Relaxed structures: PtAl4Ge

In PtAl4Ge, every Ge atom was replaced by Si, Ga or Sn. Each began in the structure of PtAl4Ge, and the atoms and the lattice relaxed within its symmetry.

PtAl4Ge (P4/mmm), relaxed in rev-vdW-DF2 (VASP):
{"group": "P4/mmm", "cell": {"a": 4.305, "c": 5.865}, "sites": [["Al", "4i", 0, 0.5, 0.2347], ["Ge", "1d", 0.5, 0.5, 0.5], ["Pt", "1a", 0, 0, 0]]}

PtAl4Ge (P4/mmm), relaxed in r2SCAN+rVV10 (VASP):
{"group": "P4/mmm", "cell": {"a": 4.261, "c": 5.832}, "sites": [["Al", "4i", 0, 0.5, 0.2346], ["Ge", "1d", 0.5, 0.5, 0.5], ["Pt", "1a", 0, 0, 0]]}

PtAl4Ge (P4/mmm), relaxed in mBEEF (VASP):
{"group": "P4/mmm", "cell": {"a": 4.251, "c": 5.831}, "sites": [["Al", "4i", 0, 0.5, 0.2346], ["Ge", "1d", 0.5, 0.5, 0.5], ["Pt", "1a", 0, 0, 0]]}

PtAl4Ge (P4/mmm), relaxed in HSE12s (our DFT code):
{"group": "P4/mmm", "cell": {"a": 4.241, "c": 5.925}, "sites": [["Al", "4i", 0, 0.5, 0.2319], ["Ge", "1d", 0.5, 0.5, 0.5], ["Pt", "1a", 0, 0, 0]]}

PtAl4Ge (P4/mmm), relaxed in optB88-vdW (CP2K):
{"group": "P4/mmm", "cell": {"a": 4.316, "c": 5.914}, "sites": [["Al", "4i", 0, 0.5, 0.2338], ["Ge", "1d", 0.5, 0.5, 0.5], ["Pt", "1a", 0, 0, 0]]}

PtAl4Si (P4/mmm), relaxed in rev-vdW-DF2 (VASP):
{"group": "P4/mmm", "cell": {"a": 4.269, "c": 5.787}, "sites": [["Al", "4i", 0, 0.5, 0.2403], ["Pt", "1a", 0, 0, 0], ["Si", "1d", 0.5, 0.5, 0.5]]}

PtAl4Si (P4/mmm), relaxed in r2SCAN+rVV10 (VASP):
{"group": "P4/mmm", "cell": {"a": 4.238, "c": 5.766}, "sites": [["Al", "4i", 0, 0.5, 0.2397], ["Pt", "1a", 0, 0, 0], ["Si", "1d", 0.5, 0.5, 0.5]]}

PtAl4Si (P4/mmm), relaxed in mBEEF (VASP):
{"group": "P4/mmm", "cell": {"a": 4.227, "c": 5.75}, "sites": [["Al", "4i", 0, 0.5, 0.2401], ["Pt", "1a", 0, 0, 0], ["Si", "1d", 0.5, 0.5, 0.5]]}

PtAl4Si (P4/mmm), relaxed in HSE12s (our DFT code):
{"group": "P4/mmm", "cell": {"a": 4.226, "c": 5.821}, "sites": [["Al", "4i", 0, 0.5, 0.2378], ["Pt", "1a", 0, 0, 0], ["Si", "1d", 0.5, 0.5, 0.5]]}

PtAl4Si (P4/mmm), relaxed in optB88-vdW (CP2K):
{"group": "P4/mmm", "cell": {"a": 4.281, "c": 5.816}, "sites": [["Al", "4i", 0, 0.5, 0.2401], ["Pt", "1a", 0, 0, 0], ["Si", "1d", 0.5, 0.5, 0.5]]}

PtAl4Ga (P4/mmm), relaxed in rev-vdW-DF2 (VASP):
{"group": "P4/mmm", "cell": {"a": 4.216, "c": 6.027}, "sites": [["Al", "4i", 0, 0.5, 0.2373], ["Ga", "1d", 0.5, 0.5, 0.5], ["Pt", "1a", 0, 0, 0]]}

PtAl4Ga (P4/mmm), relaxed in r2SCAN+rVV10 (VASP):
{"group": "P4/mmm", "cell": {"a": 4.185, "c": 5.999}, "sites": [["Al", "4i", 0, 0.5, 0.237], ["Ga", "1d", 0.5, 0.5, 0.5], ["Pt", "1a", 0, 0, 0]]}

PtAl4Ga (P4/mmm), relaxed in mBEEF (VASP):
{"group": "P4/mmm", "cell": {"a": 4.192, "c": 5.992}, "sites": [["Al", "4i", 0, 0.5, 0.2355], ["Ga", "1d", 0.5, 0.5, 0.5], ["Pt", "1a", 0, 0, 0]]}

PtAl4Ga (P4/mmm), relaxed in HSE12s (our DFT code):
{"group": "P4/mmm", "cell": {"a": 4.203, "c": 6.013}, "sites": [["Al", "4i", 0, 0.5, 0.2351], ["Ga", "1d", 0.5, 0.5, 0.5], ["Pt", "1a", 0, 0, 0]]}

PtAl4Ga (P4/mmm), relaxed in optB88-vdW (CP2K):
{"group": "P4/mmm", "cell": {"a": 4.237, "c": 6.069}, "sites": [["Al", "4i", 0, 0.5, 0.2359], ["Ga", "1d", 0.5, 0.5, 0.5], ["Pt", "1a", 0, 0, 0]]}

PtAl4Sn (P4/mmm), unstable to distortion according to a learned potential, relaxed in rev-vdW-DF2 (VASP):
{"group": "P4/mmm", "cell": {"a": 4.245, "c": 6.688}, "sites": [["Al", "4i", 0, 0.5, 0.2122], ["Pt", "1a", 0, 0, 0], ["Sn", "1d", 0.5, 0.5, 0.5]]}

PtAl4Sn (P4/mmm), unstable to distortion according to a learned potential, relaxed in r2SCAN+rVV10 (VASP):
{"group": "P4/mmm", "cell": {"a": 4.23, "c": 6.566}, "sites": [["Al", "4i", 0, 0.5, 0.2125], ["Pt", "1a", 0, 0, 0], ["Sn", "1d", 0.5, 0.5, 0.5]]}

PtAl4Sn (P4/mmm), unstable to distortion according to a learned potential, relaxed in mBEEF (VASP):
{"group": "P4/mmm", "cell": {"a": 4.219, "c": 6.58}, "sites": [["Al", "4i", 0, 0.5, 0.2122], ["Pt", "1a", 0, 0, 0], ["Sn", "1d", 0.5, 0.5, 0.5]]}

PtAl4Sn (P4/mmm), unstable to distortion according to a learned potential, relaxed in HSE12s (our DFT code):
{"group": "P4/mmm", "cell": {"a": 4.234, "c": 6.591}, "sites": [["Al", "4i", 0, 0.5, 0.2118], ["Pt", "1a", 0, 0, 0], ["Sn", "1d", 0.5, 0.5, 0.5]]}

PtAl4Sn (P4/mmm), unstable to distortion according to a learned potential, relaxed in optB88-vdW (CP2K):
{"group": "P4/mmm", "cell": {"a": 4.276, "c": 6.713}, "sites": [["Al", "4i", 0, 0.5, 0.2113], ["Pt", "1a", 0, 0, 0], ["Sn", "1d", 0.5, 0.5, 0.5]]}

PtAl4Sn (P4/mmm), held on the lattice of PtAl4Ge, relaxed in r2SCAN (our DFT code):
{"group": "P4/mmm", "cell": {"a": 4.269, "c": 5.857}, "sites": [["Al", "4i", 0, 0.5, 0.2234], ["Pt", "1a", 0, 0, 0], ["Sn", "1d", 0.5, 0.5, 0.5]]}

PtAl4Sn (P4/mmm), held on the lattice of PtAl4Ge, relaxed in PBEsol (our DFT code):
{"group": "P4/mmm", "cell": {"a": 4.275, "c": 5.827}, "sites": [["Al", "4i", 0, 0.5, 0.2245], ["Pt", "1a", 0, 0, 0], ["Sn", "1d", 0.5, 0.5, 0.5]]}

PtAl4Sn (P4/mmm), held on the lattice of PtAl4Ge, relaxed in rev-vdW-DF2 (VASP):
{"group": "P4/mmm", "cell": {"a": 4.306, "c": 5.864}, "sites": [["Al", "4i", 0, 0.5, 0.2237], ["Pt", "1a", 0, 0, 0], ["Sn", "1d", 0.5, 0.5, 0.5]]}

PtAl4Sn (P4/mmm), held on the lattice of PtAl4Ge, relaxed in r2SCAN+rVV10 (VASP):
{"group": "P4/mmm", "cell": {"a": 4.261, "c": 5.832}, "sites": [["Al", "4i", 0, 0.5, 0.2239], ["Pt", "1a", 0, 0, 0], ["Sn", "1d", 0.5, 0.5, 0.5]]}

PtAl4Sn (P4/mmm), held on the lattice of PtAl4Ge, relaxed in mBEEF (VASP):
{"group": "P4/mmm", "cell": {"a": 4.251, "c": 5.831}, "sites": [["Al", "4i", 0, 0.5, 0.2234], ["Pt", "1a", 0, 0, 0], ["Sn", "1d", 0.5, 0.5, 0.5]]}

PtAl4Sn (P4/mmm), held on the lattice of PtAl4Ge, relaxed in HSE06 (our DFT code):
{"group": "P4/mmm", "cell": {"a": 4.245, "c": 5.933}, "sites": [["Al", "4i", 0, 0.5, 0.2214], ["Pt", "1a", 0, 0, 0], ["Sn", "1d", 0.5, 0.5, 0.5]]}

PtAl4Sn (P4/mmm), held on the lattice of PtAl4Ge, relaxed in HSE12s (our DFT code):
{"group": "P4/mmm", "cell": {"a": 4.24, "c": 5.928}, "sites": [["Al", "4i", 0, 0.5, 0.2211], ["Pt", "1a", 0, 0, 0], ["Sn", "1d", 0.5, 0.5, 0.5]]}

PtAl4Sn (P4/mmm), held on the lattice of PtAl4Ge, relaxed in optB88-vdW (CP2K):
{"group": "P4/mmm", "cell": {"a": 4.316, "c": 5.914}, "sites": [["Al", "4i", 0, 0.5, 0.2227], ["Pt", "1a", 0, 0, 0], ["Sn", "1d", 0.5, 0.5, 0.5]]}
